Relaxed structures: P6/mmm ScB2(10-11) on P21/c HfO2(11-1)

6 cells of ScB2(10-11) on 2 of HfO2(11-1), with [01-1-1] along [101]; the film is strained by +4.2% and −0.5% in the plane and −0.4% along its normal. The learned potential PET-MAD placed the film on the substrate, for up to three pairs of terminations. DFT then relaxed up to 6 Å on each side of the interface, with the rest of the substrate held and the rest of the film rigid, and the same atoms of each slab alone.

The interface (72 B, 48 Hf, 96 O and 36 Sc atoms), relaxed in r2SCAN+rVV10:
252
Lattice="6.7011 0 0 -0.268 13.0119 0 0 0 44.8" pbc="T T F"
O 4.355 2.137 7.104
O 0.871 8.643 7.104
O 1.393 1.304 7.551
O 6.086 4.485 7.65
O 4.61 7.81 7.551
O 2.601 10.991 7.65
Hf 6.097 2.254 8
Hf 2.613 8.76 8
O 5.948 0.157 8.054
O 2.463 6.662 8.054
O 3.078 4.288 8.213
O 6.294 10.794 8.213
Hf 4.458 5.872 8.274
Hf 0.974 12.378 8.274
Hf 2.988 2.244 8.535
Hf 6.205 8.75 8.535
Hf 1.156 5.16 8.56
Hf 4.373 11.666 8.56
O 3.2 0.106 9.058
O 6.416 6.612 9.058
O 1.008 3.191 9.263
O 4.224 9.697 9.263
O 4.912 2.402 9.595
O 1.428 8.909 9.595
O 4.22 6.134 10.235
O 0.735 12.64 10.235
O 1.455 5.437 10.618
O 4.672 11.943 10.618
O 2.738 2.02 10.835
O 5.955 8.526 10.835
Hf 6.169 6.36 11.159
Hf 2.684 12.866 11.159
O 5.993 4.32 11.314
O 2.509 10.826 11.314
Hf 1.229 3.392 11.398
Hf 4.445 9.898 11.398
Hf 4.686 2.76 11.588
Hf 1.202 9.266 11.588
O 6.627 1.845 11.701
O 3.143 8.351 11.701
Hf 2.943 6.339 11.865
Hf 6.16 12.845 11.865
O 3.189 4.167 12.164
O 6.406 10.673 12.164
O 4.451 0.744 12.372
O 0.967 7.249 12.372
O 4.879 6.458 12.743
O 1.394 12.964 12.743
O 1.018 3.814 13.412
O 4.235 10.32 13.412
O 4.93 3.023 13.783
O 1.446 9.529 13.783
O 2.709 6.116 13.991
O 5.926 12.622 13.991
Hf 2.956 3.932 14.301
Hf 6.173 10.438 14.301
O 2.761 1.908 14.441
O 5.977 8.414 14.441
Hf 4.698 1.02 14.561
Hf 1.214 7.525 14.561
Hf 1.467 0.35 14.732
Hf 4.683 6.856 14.732
O -0.08 5.967 14.852
O 3.136 12.473 14.852
Hf 6.426 3.943 14.992
Hf 2.941 10.449 14.992
O -0.029 1.759 15.302
O 3.188 8.265 15.302
O 4.452 4.853 15.511
O 0.967 11.358 15.511
O 1.662 4.062 15.881
O 4.879 10.568 15.881
O 4.503 1.417 16.55
O 1.018 7.923 16.55
O 1.714 0.626 16.921
O 4.93 7.132 16.921
O 6.194 3.72 17.13
O 2.709 10.225 17.13
Hf 6.441 1.535 17.439
Hf 2.956 8.041 17.439
O 2.761 6.017 17.58
O 5.977 12.523 17.58
Hf 4.698 5.129 17.699
Hf 1.214 11.635 17.699
Hf 1.467 4.459 17.871
Hf 4.683 10.965 17.871
O 3.404 3.57 17.99
O -0.08 10.076 17.99
Hf 3.209 1.546 18.131
Hf 6.426 8.052 18.131
O -0.029 5.868 18.44
O 3.188 12.374 18.44
O 1.235 2.456 18.649
O 4.452 8.962 18.649
O 5.147 1.665 19.02
O 1.662 8.171 19.02
O 4.503 5.526 19.689
O 1.018 12.032 19.689
O 1.558 4.697 20.082
O 4.915 11.239 20.058
O 2.957 1.243 20.27
O 6.206 7.8 20.269
Hf 6.392 5.665 20.615
Hf 2.946 12.133 20.592
Hf 4.68 9.195 20.831
O 2.767 10.133 20.77
Hf 1.579 2.718 20.863
Hf 4.88 2.008 21.045
O 3.371 7.652 21
Hf 1.492 8.57 20.989
O 0.155 1.185 21.129
O 3.528 3.52 21.155
Hf 3.213 5.582 21.299
Hf 6.403 12.171 21.266
O 6.309 3.626 21.414
O -0.043 9.977 21.534
O 4.69 0.013 21.826
O 1.272 6.581 21.769
O 5.068 6.01 22.124
O 1.631 12.337 22.208
O 4.525 9.34 22.844
O 1.719 2.8 22.897
O 4.752 2.19 23.249
O 1.696 8.83 23.179
O 2.974 5.164 23.407
O 6.132 11.834 23.406
Hf 6.574 3.217 23.647
Hf 6.408 9.663 23.636
O 0.202 5.224 23.742
Hf 1.527 6.724 23.834
Hf 4.953 0.231 24.113
Hf 4.996 6.131 24.178
Hf 1.31 12.569 24.186
O 6.415 7.689 24.255
O 3.276 11.665 24.327
O 0.183 1.193 24.39
Hf 3.119 3.155 24.467
O 3.382 7.36 24.548
Hf 3.225 9.582 24.539
O 2.981 0.998 24.627
O 4.945 4.144 24.79
O 1.093 10.493 25.127
O 5.186 9.922 25.18
O 1.036 3.576 25.412
B 1.332 4.597 26.508
B 1.167 11.145 26.535
B 5.635 0.211 26.643
B 5.494 6.707 26.728
Sc 3.233 0.027 26.798
Sc 0.809 2.001 26.782
B 3.474 2.525 26.791
Sc 3.067 6.587 26.799
Sc 0.6 8.579 26.794
B 3.184 8.961 26.846
Sc 5.228 4.274 26.868
Sc 5.084 10.793 26.949
B 0.417 6.075 27.109
B 0.285 12.583 27.119
B 4.969 1.76 27.265
B 2.782 4.015 27.292
B 2.6 10.472 27.337
B 4.77 8.197 27.369
B 1.401 0.396 28.619
B 5.853 2.61 28.629
B 1.258 6.908 28.624
B 3.555 4.804 28.685
B 5.671 9.095 28.654
B 3.393 11.291 28.704
Sc 5.515 0.072 29.036
Sc 0.944 4.408 28.99
Sc 0.78 10.903 28.991
Sc 3.212 2.245 29.052
Sc 5.379 6.565 29.085
Sc 3.059 8.749 29.105
B 0.652 1.888 29.348
B 5.085 4.08 29.389
B 2.795 6.256 29.378
B 0.499 8.388 29.351
B 4.93 10.583 29.417
B 2.655 12.758 29.369
B 3.73 0.548 30.806
B 1.458 2.713 30.797
B 5.886 4.871 30.813
B 3.59 7.046 30.822
B 1.309 9.218 30.801
B 5.748 11.386 30.817
Sc 1.154 0.2 31.14
Sc 5.578 2.359 31.147
Sc 3.3 4.539 31.146
Sc 1.021 6.7 31.142
Sc 5.437 8.868 31.157
Sc 3.158 11.049 31.16
B 2.994 2.027 31.521
B 0.716 4.196 31.521
B 5.139 6.364 31.521
B 2.86 8.533 31.521
B 0.582 10.702 31.521
B 5.005 12.87 31.521
B 6.087 0.67 32.954
B 3.808 2.838 32.954
B 1.53 5.007 32.954
B 5.952 7.176 32.954
B 3.674 9.344 32.954
B 1.396 11.513 32.954
Sc 3.497 0.317 33.307
Sc 1.218 2.486 33.307
Sc 5.641 4.654 33.307
Sc 3.363 6.823 33.307
Sc 1.085 8.992 33.307
Sc 5.507 11.16 33.307
B 5.346 2.153 33.656
B 3.068 4.321 33.656
B 0.79 6.49 33.656
B 5.212 8.659 33.656
B 2.934 10.827 33.656
B 0.656 12.996 33.656
B 1.719 0.782 35.109
B 6.142 2.951 35.109
B 3.863 5.12 35.109
B 1.585 7.288 35.109
B 6.008 9.457 35.109
B 3.729 11.626 35.109
Sc 5.841 0.434 35.395
Sc 3.563 2.603 35.395
Sc 1.284 4.772 35.395
Sc 5.707 6.94 35.395
Sc 3.429 9.109 35.395
Sc 1.15 11.278 35.395
B 3.237 0.078 35.813
B 0.959 2.247 35.813
B 5.382 4.416 35.813
B 3.103 6.584 35.813
B 0.825 8.753 35.813
B 5.248 10.922 35.813
B 4.098 0.93 37.289
B 1.82 3.099 37.289
B 6.243 5.268 37.289
B 3.964 7.436 37.289
B 1.686 9.605 37.289
B 6.109 11.774 37.289
Sc 1.489 0.573 37.618
Sc 5.911 2.742 37.618
Sc 3.633 4.911 37.618
Sc 1.355 7.079 37.618
Sc 5.777 9.248 37.618
Sc 3.499 11.417 37.618
B 5.634 0.253 37.73
B 3.355 2.421 37.73
B 1.077 4.59 37.73
B 5.5 6.759 37.73
B 3.221 8.927 37.73
B 0.943 11.096 37.73

The strained slab of P6/mmm ScB2(10-11) alone (72 B and 36 Sc atoms), relaxed in r2SCAN+rVV10:
108
Lattice="6.7011 0 0 -0.268 13.0119 0 0 0 24" pbc="T T F"
B 5.706 0.202 6.51
B 3.427 2.371 6.51
B 1.149 4.54 6.511
B 5.572 6.708 6.51
B 3.294 8.877 6.511
B 1.015 11.046 6.511
Sc 0.87 2.044 6.608
Sc 5.292 4.213 6.608
Sc 3.014 6.381 6.608
Sc 0.736 8.55 6.608
Sc 5.158 10.719 6.608
Sc 2.88 12.887 6.608
B 4.966 1.693 6.971
B 2.688 3.862 6.971
B 0.409 6.031 6.971
B 4.832 8.199 6.971
B 2.554 10.368 6.971
B 0.275 12.537 6.971
B 1.411 0.384 8.42
B 5.833 2.553 8.42
B 3.555 4.722 8.42
B 1.277 6.89 8.42
B 5.699 9.059 8.42
B 3.421 11.228 8.42
Sc 5.495 0.012 8.826
Sc 3.217 2.181 8.826
Sc 0.939 4.35 8.826
Sc 5.361 6.518 8.826
Sc 3.083 8.687 8.826
Sc 0.804 10.856 8.826
B 0.651 1.849 9.127
B 5.073 4.017 9.127
B 2.795 6.186 9.127
B 0.516 8.355 9.127
B 4.939 10.524 9.127
B 2.661 12.692 9.127
B 3.732 0.483 10.574
B 1.453 2.652 10.574
B 5.876 4.82 10.574
B 3.598 6.989 10.574
B 1.319 9.158 10.574
B 5.742 11.326 10.574
Sc 1.149 0.136 10.908
Sc 5.572 2.305 10.908
Sc 3.293 4.474 10.908
Sc 1.015 6.642 10.908
Sc 5.438 8.811 10.908
Sc 3.159 10.98 10.908
B 2.988 1.963 11.285
B 0.709 4.131 11.285
B 5.132 6.3 11.285
B 2.854 8.469 11.285
B 0.575 10.637 11.285
B 4.998 12.806 11.285
B 6.08 0.605 12.718
B 3.802 2.774 12.718
B 1.523 4.943 12.718
B 5.946 7.111 12.718
B 3.668 9.28 12.718
B 1.389 11.449 12.718
Sc 3.49 0.253 13.071
Sc 1.212 2.421 13.071
Sc 5.635 4.59 13.071
Sc 3.356 6.759 13.071
Sc 1.078 8.927 13.071
Sc 5.501 11.096 13.071
B 5.34 2.088 13.42
B 3.062 4.257 13.42
B 0.783 6.426 13.42
B 5.206 8.594 13.42
B 2.928 10.763 13.42
B 0.649 12.932 13.42
B 1.712 0.718 14.873
B 6.135 2.887 14.873
B 3.857 5.055 14.873
B 1.579 7.224 14.873
B 6.001 9.393 14.873
B 3.723 11.561 14.873
Sc 5.834 0.37 15.159
Sc 3.556 2.538 15.159
Sc 1.278 4.707 15.159
Sc 5.7 6.876 15.159
Sc 3.422 9.044 15.159
Sc 1.144 11.213 15.159
B 3.231 0.014 15.577
B 0.952 2.183 15.577
B 5.375 4.351 15.577
B 3.097 6.52 15.577
B 0.818 8.689 15.577
B 5.241 10.857 15.577
B 4.092 0.866 17.052
B 1.813 3.035 17.052
B 6.236 5.203 17.052
B 3.958 7.372 17.052
B 1.679 9.541 17.052
B 6.102 11.709 17.052
Sc 1.482 0.509 17.382
Sc 5.905 2.678 17.382
Sc 3.627 4.846 17.382
Sc 1.348 7.015 17.382
Sc 5.771 9.184 17.382
Sc 3.493 11.352 17.382
B 5.627 0.188 17.494
B 3.349 2.357 17.494
B 1.071 4.526 17.494
B 5.493 6.694 17.494
B 3.215 8.863 17.494
B 0.937 11.031 17.494
